Relaxed structures from a DFT study of Bi on As's site at the coherent twin boundary on (111) in GaAs (F-43m); a rotation twin

They can include metastable forms, forms that only their symmetry keeps from distorting, and reference structures, such as a clean host or a free molecule. Many lattices were held, and may come from another functional. Learned potentials proposed many of the starting structures, and made any amorphous part.

A periodic cell with the fault and a point defect at one site (119 As, 1 Bi and 120 Ga atoms), relaxed in r2SCAN:
240
Lattice="12.0318 -6.9465 0 0 13.8931 0 0 0 32.7749" pbc="T T T"
As 6.022 -3.477 2.442
As 10.004 -3.43 2.443
Bi 0.001 0.001 2.437
As 4.061 -0.003 2.443
As 8.022 -0.001 2.435
As 10 3.432 2.443
As 2.029 3.517 2.443
As 6.01 3.469 2.443
As 4.011 6.946 2.435
As 7.972 6.943 2.443
As 0.001 6.953 2.443
As 2.032 10.378 2.443
Ga 8.024 -4.633 3.267
Ga 2.153 -1.243 3.321
Ga 6.047 -1.166 3.262
Ga 10.02 -1.128 3.262
Ga 4.009 2.314 3.267
Ga 8 2.293 3.262
Ga 0.001 2.485 3.321
Ga 9.881 5.705 3.32
Ga 2.014 5.819 3.262
Ga 5.987 5.78 3.262
Ga 4.033 9.24 3.262
Ga 0 9.264 3.268
As 8.019 -4.628 5.72
As 6.02 -1.16 5.719
As 10.03 -1.152 5.72
As 4.015 2.319 5.72
As 8.018 2.316 5.719
As 2.005 5.794 5.72
As 6.014 5.786 5.719
As 0.001 9.26 5.721
As 4.016 9.263 5.719
As 2.034 -1.173 5.758
As 0.001 2.349 5.758
As 10 5.774 5.758
Ga 10.023 -5.784 6.54
Ga 8.026 -2.31 6.545
Ga 2.012 1.162 6.541
Ga 6.019 1.154 6.545
Ga 10.022 1.16 6.545
Ga 4.009 4.636 6.545
Ga 2.012 8.107 6.545
Ga 6.016 8.101 6.545
Ga 0.001 11.573 6.541
Ga 4.032 -2.325 6.577
Ga 8.003 4.621 6.576
Ga 0.002 4.655 6.577
As 10.028 -5.786 9.011
As 4.023 -2.319 9.036
As 8.026 -2.313 9.014
As 2.006 1.16 9.011
As 6.015 1.158 9.014
As 10.026 1.164 9.014
As 0.002 4.646 9.037
As 4.009 4.634 9.014
As 8.012 4.628 9.036
As 2.009 8.11 9.014
As 6.019 8.104 9.014
As 0.001 11.58 9.011
Ga 8.023 -4.629 9.833
Ga 2.008 -1.156 9.831
Ga 6.024 -1.155 9.842
Ga 10.024 -1.149 9.842
Ga 0.001 2.32 9.832
Ga 4.01 2.317 9.833
Ga 8.018 2.312 9.842
Ga 2.01 5.798 9.842
Ga 6.01 5.791 9.842
Ga 10.026 5.79 9.831
Ga 0.001 9.266 9.833
Ga 4.015 9.258 9.842
As 8.023 -4.627 12.286
As 2.007 -1.154 12.285
As 6.021 -1.153 12.293
As 10.026 -1.151 12.293
As 0.002 2.319 12.285
As 4.013 2.32 12.286
As 8.023 2.316 12.293
As 2.01 5.795 12.293
As 6.015 5.794 12.293
As 10.029 5.793 12.285
As 0.002 9.266 12.286
As 4.013 9.263 12.293
Ga 6.018 -3.47 13.105
Ga 10.028 -3.47 13.102
Ga 0.002 0.004 13.102
Ga 4.012 0.004 13.102
Ga 8.023 0.004 13.113
Ga 2.007 3.477 13.102
Ga 6.017 3.477 13.104
Ga 10.028 3.478 13.102
Ga 0.002 6.951 13.105
Ga 4.013 6.95 13.113
Ga 8.023 6.95 13.102
Ga 2.007 10.424 13.102
As 6.018 -3.47 15.558
As 10.028 -3.47 15.556
As 0.002 0.003 15.557
As 4.012 0.003 15.556
As 8.023 0.003 15.564
As 2.007 3.476 15.556
As 6.017 3.476 15.558
As 10.028 3.477 15.556
As 0.002 6.951 15.558
As 4.012 6.95 15.564
As 8.023 6.95 15.556
As 2.007 10.424 15.557
Ga 10.028 -5.786 16.374
Ga 4.012 -2.312 16.374
Ga 8.023 -2.314 16.375
Ga 2.006 1.161 16.374
Ga 6.016 1.161 16.375
Ga 10.029 1.162 16.375
Ga 0.001 4.634 16.373
Ga 4.011 4.633 16.375
Ga 8.023 4.634 16.373
Ga 2.006 8.109 16.375
Ga 6.019 8.108 16.375
Ga 0.001 11.581 16.374
As 10.027 -5.788 18.828
As 4.011 -2.314 18.828
As 8.022 -2.316 18.828
As 2.006 1.159 18.828
As 6.015 1.159 18.828
As 10.028 1.16 18.828
As 0 4.632 18.828
As 4.011 4.631 18.828
As 8.022 4.632 18.828
As 2.005 8.106 18.828
As 6.017 8.106 18.828
As 0 11.579 18.828
Ga 8.022 -4.631 19.646
Ga 2.005 -1.157 19.645
Ga 6.016 -1.157 19.642
Ga 10.026 -1.157 19.643
Ga 0 2.316 19.645
Ga 4.01 2.316 19.646
Ga 8.021 2.316 19.642
Ga 2.006 5.79 19.643
Ga 6.015 5.79 19.642
Ga 10.027 5.79 19.645
Ga 0 9.263 19.646
Ga 4.011 9.263 19.643
As 6.016 -1.158 22.095
As 10.025 -1.159 22.095
As 0 2.313 22.098
As 4.011 2.315 22.098
As 8.021 2.313 22.094
As 2.006 5.787 22.095
As 6.015 5.789 22.094
As 10.026 5.788 22.098
As -0.001 9.26 22.098
As 4.009 9.26 22.095
As 8.02 9.261 22.098
As 2.004 12.734 22.098
Ga 10.026 -3.474 22.918
Ga 4.011 -0.002 22.918
Ga 8.02 -0.002 22.92
Ga 2.004 3.473 22.918
Ga 6.018 3.473 22.915
Ga 10.025 3.471 22.918
Ga -0.001 6.942 22.915
Ga 4.01 6.945 22.92
Ga 8.019 6.944 22.918
Ga 2.005 10.418 22.918
Ga 6.012 10.42 22.915
Ga -0.001 13.891 22.923
As 10.024 -3.476 25.385
As 4.01 -0.002 25.385
As 8.02 -0.003 25.389
As 2.005 3.47 25.385
As 6.022 3.474 25.381
As 10.026 3.469 25.385
As -0.001 6.936 25.381
As 4.01 6.944 25.389
As 8.019 6.944 25.385
As 2.004 10.416 25.385
As 6.008 10.421 25.381
As -0.001 13.89 25.39
Ga 6.014 -1.159 26.208
Ga 10.025 -1.162 26.208
Ga -0.001 2.315 26.206
Ga 4.018 2.317 26.193
Ga 8.022 2.313 26.208
Ga 2.005 5.785 26.208
Ga 6.016 5.787 26.208
Ga 10.024 5.785 26.205
Ga -0.001 9.25 26.192
Ga 4.008 9.259 26.208
Ga 8.012 9.264 26.192
Ga 2.006 12.732 26.206
As 4.026 2.322 28.64
As -0.001 9.24 28.64
As 8.004 9.268 28.64
As 12.03 -4.634 28.658
As 6.013 -1.159 28.662
As 10.024 -1.164 28.662
As 8.023 2.312 28.662
As 2.005 5.783 28.662
As 6.016 5.788 28.662
As 10.025 5.785 28.657
As 4.007 9.259 28.662
As 2.004 12.732 28.658
Ga 2.026 1.167 29.448
Ga 10.004 8.113 29.448
Ga -0.001 11.55 29.448
Ga 8.017 -2.318 29.479
Ga 6.017 1.157 29.479
Ga 10.027 1.152 29.479
Ga -0.001 4.627 29.479
Ga 4.013 4.629 29.479
Ga 8.022 4.628 29.479
Ga 2.004 8.098 29.479
Ga 6.013 8.103 29.479
Ga 4.009 11.575 29.479
As 8.021 -2.318 31.936
As 2.031 1.171 31.893
As 6.014 1.156 31.936
As 10.027 1.156 31.936
As -0.001 4.633 31.937
As 4.01 4.628 31.936
As 8.017 4.627 31.937
As 2.004 8.102 31.936
As 6.016 8.102 31.936
As 9.999 8.118 31.893
As -0.001 11.545 31.893
As 4.013 11.573 31.937
Ga 0 13.891 32.571
Ga 10.03 -3.471 32.757
Ga 4.012 -0.007 32.757
Ga 8.021 -0.002 32.753
Ga 2.002 3.476 32.757
Ga 6.013 3.469 32.761
Ga 10.021 3.472 32.757
Ga 0 6.948 32.761
Ga 4.011 6.945 32.754
Ga 8.019 6.939 32.757
Ga 2.01 10.419 32.756
Ga 6.019 10.416 32.76

A periodic cell with the fault and a point defect at one site (119 As, 1 Bi and 120 Ga atoms), relaxed in r2SCAN:
240
Lattice="12.0318 -6.9465 0 0 13.8931 0 0 0 32.7749" pbc="T T T"
As 6.016 -3.473 2.437
As 10.027 -3.473 2.438
As 0.001 0 2.437
As 4.012 0.001 2.437
As 8.022 0 2.433
As 2.007 3.473 2.437
As 6.017 3.474 2.437
As 10.028 3.474 2.438
As 0.001 6.946 2.437
As 4.012 6.947 2.433
As 8.022 6.947 2.438
As 2.006 10.42 2.438
Ga 8.022 -4.63 3.254
Ga 2.006 -1.157 3.254
Ga 6.019 -1.156 3.251
Ga 10.026 -1.156 3.251
Ga 0.001 2.316 3.254
Ga 4.013 2.317 3.253
Ga 8.023 2.314 3.251
Ga 2.008 5.79 3.251
Ga 6.016 5.79 3.251
Ga 10.029 5.79 3.254
Ga 0.001 9.261 3.253
Ga 4.012 9.261 3.251
As 8.021 -4.63 5.707
As 2.008 -1.158 5.706
As 6.021 -1.156 5.703
As 10.024 -1.155 5.703
As 0.001 2.317 5.706
As 4.014 2.317 5.706
As 8.022 2.312 5.703
As 2.01 5.792 5.703
As 6.013 5.791 5.703
As 10.027 5.788 5.706
As 0.001 9.261 5.706
As 4.012 9.258 5.703
Ga 10.026 -5.787 6.528
Ga 4.018 -2.319 6.516
Ga 8.023 -2.315 6.531
Ga 2.009 1.159 6.527
Ga 6.017 1.158 6.531
Ga 10.028 1.159 6.531
Ga 0.002 4.638 6.516
Ga 4.012 4.631 6.531
Ga 8.017 4.628 6.516
Ga 2.007 8.105 6.531
Ga 6.018 8.104 6.531
Ga 0.002 11.576 6.527
As 10.027 -5.789 8.995
As 4.027 -2.325 8.979
As 8.025 -2.316 9
As 2.007 1.158 8.994
As 6.016 1.155 9
As 10.026 1.159 9
As 0.001 4.648 8.979
As 4.009 4.63 9
As 8.006 4.622 8.979
As 2.007 8.106 9
As 6.018 8.102 9.001
As 0.001 11.576 8.994
Ga 8.023 -4.632 9.819
Ga 2.026 -1.17 9.789
Ga 6.018 -1.16 9.819
Ga 10.028 -1.156 9.819
Ga 0.001 2.338 9.789
Ga 4.01 2.314 9.819
Ga 8.019 2.314 9.819
Ga 2.005 5.79 9.819
Ga 6.014 5.786 9.819
Ga 10.007 5.776 9.79
Ga 0 9.263 9.818
Ga 4.013 9.261 9.819
As 2.033 -1.173 12.233
As 0.001 2.346 12.233
As 10.001 5.774 12.233
As 8.017 -4.629 12.275
As 6.017 -1.158 12.275
As 10.027 -1.159 12.274
As 4.017 2.318 12.275
As 8.022 2.317 12.274
As 2.006 5.788 12.275
As 6.017 5.789 12.274
As 0 9.256 12.275
As 4.011 9.263 12.274
Ga 0.001 -0.001 12.91
Ga 6.012 -3.471 13.099
Ga 10.02 -3.475 13.095
Ga 4.013 0.005 13.094
Ga 8.022 0 13.09
Ga 2.012 3.472 13.094
Ga 6.02 3.475 13.099
Ga 10.031 3.469 13.094
Ga 0.001 6.941 13.099
Ga 4.011 6.947 13.091
Ga 8.02 6.952 13.094
Ga 2.001 10.415 13.094
As 8.021 0 15.548
As 4.01 6.947 15.548
As 6.009 -3.469 15.556
As 9.999 -3.432 15.555
Bi 0 -0.001 15.551
As 4.06 0.002 15.555
As 12.031 -0.009 15.555
As 10.004 3.429 15.555
As 2.033 3.515 15.555
As 6.023 3.477 15.556
As 7.97 6.949 15.555
As 2.027 10.375 15.555
Ga 9.879 -5.704 16.437
Ga 4.006 -2.314 16.38
Ga 7.999 -2.295 16.376
Ga 10.019 1.128 16.376
Ga 2.151 1.242 16.437
Ga 6.044 1.166 16.377
Ga 0 4.626 16.38
Ga 8.024 4.632 16.38
Ga 4.033 4.652 16.376
Ga 2.011 8.074 16.377
Ga 5.985 8.113 16.377
Ga 0 11.407 16.436
As 4.012 -2.316 18.835
As 8.014 -2.313 18.835
As 6.02 1.163 18.835
As 10.027 1.151 18.835
As -0.001 4.632 18.835
As 4.016 4.633 18.835
As 8.019 4.631 18.835
As 2.003 8.098 18.835
As 6.01 8.109 18.836
As 9.997 -5.772 18.875
As 2.033 1.173 18.876
As -0.001 11.546 18.875
Ga 8 -4.619 19.684
Ga 2.009 -1.161 19.652
Ga 6.015 -1.153 19.654
Ga 10.022 -1.161 19.654
Ga 0 2.32 19.652
Ga 4.03 2.327 19.684
Ga 8.025 2.313 19.654
Ga 2.009 5.786 19.654
Ga 6.015 5.794 19.654
Ga 10.021 5.787 19.652
Ga -0.001 9.239 19.684
Ga 4.004 9.26 19.654
As 8.008 -4.624 22.13
As 12.03 -4.63 22.107
As 2.005 -1.158 22.108
As 6.013 -1.155 22.108
As 10.024 -1.16 22.109
As 4.021 2.323 22.13
As 8.022 2.316 22.109
As 12.03 2.302 22.13
As 2.005 5.787 22.109
As 6.016 5.791 22.108
As 10.024 5.789 22.108
As 4.007 9.263 22.109
Ga 12.03 -6.947 22.929
Ga 6.004 -3.467 22.942
Ga 10.024 -3.473 22.934
Ga 4.009 0.001 22.934
Ga 8.02 0 22.932
Ga 12.03 -0.011 22.942
Ga 2.004 3.473 22.934
Ga 6.024 3.479 22.942
Ga 10.025 3.473 22.934
Ga 4.009 6.947 22.932
Ga 8.019 6.948 22.934
Ga 2.003 10.419 22.934
As 6.01 -3.471 25.407
As 10.026 -3.474 25.401
As -0.001 0 25.397
As 4.01 0.001 25.401
As 8.021 0 25.4
As 2.005 3.473 25.401
As 6.02 3.476 25.407
As 10.026 3.474 25.401
As -0.001 6.942 25.407
As 4.01 6.946 25.4
As 8.021 6.947 25.401
As 2.004 10.42 25.401
Ga 8.019 -4.63 26.219
Ga 2.005 -1.157 26.219
Ga 6.015 -1.155 26.222
Ga 10.024 -1.159 26.222
Ga 0 2.315 26.219
Ga 4.012 2.317 26.218
Ga 8.023 2.315 26.222
Ga 2.007 5.787 26.222
Ga 6.016 5.792 26.222
Ga 10.027 5.79 26.219
Ga 0 9.261 26.218
Ga 4.008 9.262 26.222
As 8.021 -4.631 28.671
As 2.005 -1.157 28.671
As 6.016 -1.157 28.674
As 10.026 -1.158 28.674
As 0 2.315 28.671
As 4.011 2.316 28.671
As 8.022 2.315 28.674
As 2.006 5.788 28.674
As 6.016 5.79 28.674
As 10.027 5.789 28.671
As 0 9.262 28.671
As 4.009 9.262 28.674
Ga 10.026 -5.788 29.487
Ga 4.01 -2.315 29.488
Ga 8.021 -2.316 29.489
Ga 2.006 1.158 29.487
Ga 6.016 1.159 29.488
Ga 10.028 1.158 29.489
Ga 0 4.631 29.488
Ga 4.012 4.631 29.489
Ga 8.022 4.632 29.488
Ga 2.004 8.104 29.489
Ga 6.016 8.106 29.489
Ga 0 11.578 29.487
As 10.027 -5.789 31.941
As 4.011 -2.315 31.942
As 8.022 -2.316 31.942
As 2.006 1.158 31.941
As 6.016 1.159 31.942
As 10.028 1.158 31.942
As 0.001 4.631 31.942
As 4.011 4.63 31.942
As 8.022 4.631 31.942
As 2.005 8.105 31.942
As 6.017 8.105 31.942
As 0.001 11.578 31.941
Ga 6.016 -3.473 32.759
Ga 10.027 -3.473 32.759
Ga 0.001 0.001 32.758
Ga 4.011 0.001 32.758
Ga 8.022 0 32.755
Ga 2.006 3.473 32.759
Ga 6.017 3.474 32.759
Ga 10.028 3.474 32.759
Ga 0.001 6.946 32.759
Ga 4.011 6.947 32.755
Ga 8.022 6.947 32.759
Ga 2.006 10.421 32.759
